Relaxed structures: P63mc CdS(11-20) on F-43m InSb(110)

2 cells of CdS(11-20) on 3 of InSb(110), with [0001] along [001]; the film is strained by −3.5% and −3.7% in the plane and +4.5% along its normal. The learned potential PET-MAD placed the film on the substrate, for up to three pairs of terminations. DFT then relaxed up to 6 Å on each side of the interface, with the rest of the substrate held and the rest of the film rigid, and the same atoms of each slab alone.

The interface (36 Cd, 30 In, 36 S and 30 Sb atoms), relaxed in r2SCAN+rVV10:
132
Lattice="0 6.5275 0 -13.847 0 0 0 0 56" pbc="T T F"
Sb -9.231 5.098 7.59
Sb -4.616 5.098 7.59
Sb 0 5.098 7.59
In -11.542 3.734 8.407
In -6.926 3.734 8.407
In -2.311 3.734 8.407
In -13.841 6.472 10.091
In -9.225 6.472 10.091
In -4.609 6.472 10.091
Sb -11.533 1.583 10.185
Sb -6.917 1.583 10.185
Sb -2.302 1.583 10.185
In -11.539 3.264 12.459
In -6.923 3.264 12.459
In -2.308 3.264 12.459
Sb -9.231 4.896 12.459
Sb -4.616 4.896 12.459
Sb 0 4.896 12.459
In -9.231 0 14.767
In -4.616 0 14.767
In 0 0 14.767
Sb -11.539 1.632 14.767
Sb -6.923 1.632 14.767
Sb -2.308 1.632 14.767
In -11.539 3.264 17.075
In -6.923 3.264 17.075
In -2.308 3.264 17.075
Sb -9.231 4.896 17.075
Sb -4.616 4.896 17.075
Sb 0 4.896 17.075
In -9.231 0 19.383
In -4.616 0 19.383
In 0 0 19.383
Sb -11.539 1.632 19.383
Sb -6.923 1.632 19.383
Sb -2.308 1.632 19.383
In -11.539 3.264 21.691
In -6.923 3.264 21.691
In -2.308 3.264 21.691
Sb -9.231 4.896 21.691
Sb -4.616 4.896 21.691
Sb 0 4.896 21.691
In -9.231 0 23.998
In -4.616 0 23.998
In 0 0 23.998
Sb -11.539 1.632 23.998
Sb -6.923 1.632 23.998
Sb -2.308 1.632 23.998
Sb -9.217 4.821 26.203
In -11.572 3.334 26.272
In -6.898 3.27 26.283
In -2.225 3.269 26.299
Sb -13.836 4.959 26.331
Sb -4.591 4.916 26.394
In -9.23 0.073 28.32
In -4.566 0.54 28.325
Sb -11.744 1.432 28.357
Sb -1.963 1.568 28.538
Sb -7.1 1.816 28.682
In -0.07 5.948 29.025
Cd -8.788 2.883 30.72
S -9.29 5.376 30.658
S -11.284 2.051 30.761
S -2.222 5.253 30.933
Cd -11.823 5.73 30.854
Cd -2.384 2.758 31.009
S -4.777 1.995 31.221
Cd -4.317 6.187 31.756
Cd -12.62 2.661 32.934
Cd -8.331 6.105 32.933
S -1.161 1.92 33.081
S -8.339 2.078 33.098
Cd -1.102 5.904 33.102
S -12.556 5.177 33.198
Cd -5.903 2.673 33.31
S -5.965 5.21 33.273
S -11.724 1.987 35.241
Cd -2.257 2.702 35.213
S -2.285 5.231 35.245
S -9.167 5.285 35.219
Cd -9.345 2.774 35.319
Cd -4.695 5.968 35.327
S -4.673 1.958 35.363
Cd -11.557 6.011 35.357
S -8.238 1.967 37.444
S -1.314 1.967 37.444
Cd -12.766 2.704 37.444
Cd -5.843 2.704 37.444
S -12.697 5.227 37.444
S -5.773 5.227 37.444
Cd -8.182 5.968 37.445
Cd -1.258 5.968 37.445
S -11.7 1.967 39.611
S -4.776 1.967 39.611
Cd -9.305 2.704 39.611
Cd -2.381 2.704 39.611
S -9.235 5.227 39.612
S -2.311 5.227 39.612
Cd -11.643 5.968 39.613
Cd -4.72 5.968 39.613
S -8.238 1.967 41.779
S -1.314 1.967 41.779
Cd -12.766 2.704 41.779
Cd -5.843 2.704 41.779
S -12.697 5.227 41.779
S -5.773 5.227 41.779
Cd -8.182 5.968 41.78
Cd -1.258 5.968 41.78
Cd -9.343 2.73 43.896
Cd -2.42 2.73 43.896
Cd -11.592 5.994 43.897
Cd -4.669 5.994 43.897
S -11.745 1.988 43.974
S -4.822 1.988 43.974
S -9.19 5.251 43.978
S -2.266 5.251 43.978
S -8.3 1.971 46.062
S -1.376 1.971 46.062
S -12.638 5.233 46.06
S -5.715 5.233 46.06
Cd -12.809 2.692 46.189
Cd -5.886 2.692 46.189
Cd -8.125 5.958 46.196
Cd -1.202 5.958 46.196
Cd -9.723 3.051 47.81
Cd -2.799 3.051 47.81
Cd -11.216 6.315 47.804
Cd -4.292 6.315 47.804
S -11.873 2.054 48.42
S -4.949 2.054 48.42
S -9.066 5.317 48.424
S -2.143 5.317 48.424

The strained slab of P63mc CdS(11-20) alone (36 Cd and 36 S atoms), relaxed in r2SCAN+rVV10:
72
Lattice="0 6.5275 0 -13.847 0 0 0 0 30.72" pbc="T T F"
S -9.056 5.333 6.548
S -2.133 5.332 6.548
S -11.868 2.066 6.553
S -4.944 2.065 6.552
Cd -9.719 3.066 7.16
Cd -2.796 3.065 7.16
Cd -11.204 6.328 7.168
Cd -4.28 6.327 7.167
Cd -12.806 2.701 8.785
Cd -5.882 2.701 8.784
Cd -8.115 5.969 8.779
Cd -1.192 5.969 8.778
S -8.296 1.982 8.909
S -1.372 1.982 8.909
S -12.628 5.243 8.912
S -5.704 5.244 8.912
S -11.741 1.999 11
S -4.818 1.999 10.999
S -9.183 5.264 10.995
S -2.259 5.264 10.995
Cd -9.339 2.74 11.073
Cd -2.415 2.74 11.073
Cd -11.586 6.003 11.077
Cd -4.662 6.003 11.077
S -8.234 1.979 13.192
S -1.311 1.979 13.192
Cd -12.763 2.716 13.192
Cd -5.839 2.716 13.192
S -12.693 5.24 13.192
S -5.77 5.24 13.192
Cd -8.178 5.98 13.193
Cd -1.255 5.98 13.193
S -11.696 1.979 15.359
S -4.773 1.979 15.359
Cd -9.301 2.716 15.359
Cd -2.378 2.716 15.359
S -9.231 5.24 15.36
S -2.308 5.24 15.36
Cd -11.64 5.98 15.361
Cd -4.716 5.98 15.361
S -8.234 1.979 17.526
S -1.311 1.979 17.526
Cd -12.763 2.716 17.527
Cd -5.839 2.716 17.527
S -12.693 5.24 17.527
S -5.77 5.24 17.527
Cd -8.178 5.98 17.528
Cd -1.255 5.98 17.528
Cd -9.34 2.742 19.644
Cd -2.416 2.742 19.644
Cd -11.589 6.006 19.644
Cd -4.665 6.006 19.644
S -11.742 2 19.722
S -4.819 2 19.722
S -9.186 5.264 19.726
S -2.263 5.264 19.726
S -8.296 1.984 21.809
S -1.373 1.984 21.809
S -12.635 5.245 21.808
S -5.711 5.245 21.808
Cd -12.806 2.704 21.937
Cd -5.883 2.704 21.937
Cd -8.122 5.97 21.944
Cd -1.198 5.97 21.944
Cd -9.719 3.063 23.558
Cd -2.796 3.063 23.558
Cd -11.212 6.328 23.552
Cd -4.289 6.328 23.552
S -11.869 2.066 24.168
S -4.946 2.066 24.168
S -9.063 5.329 24.172
S -2.139 5.329 24.172
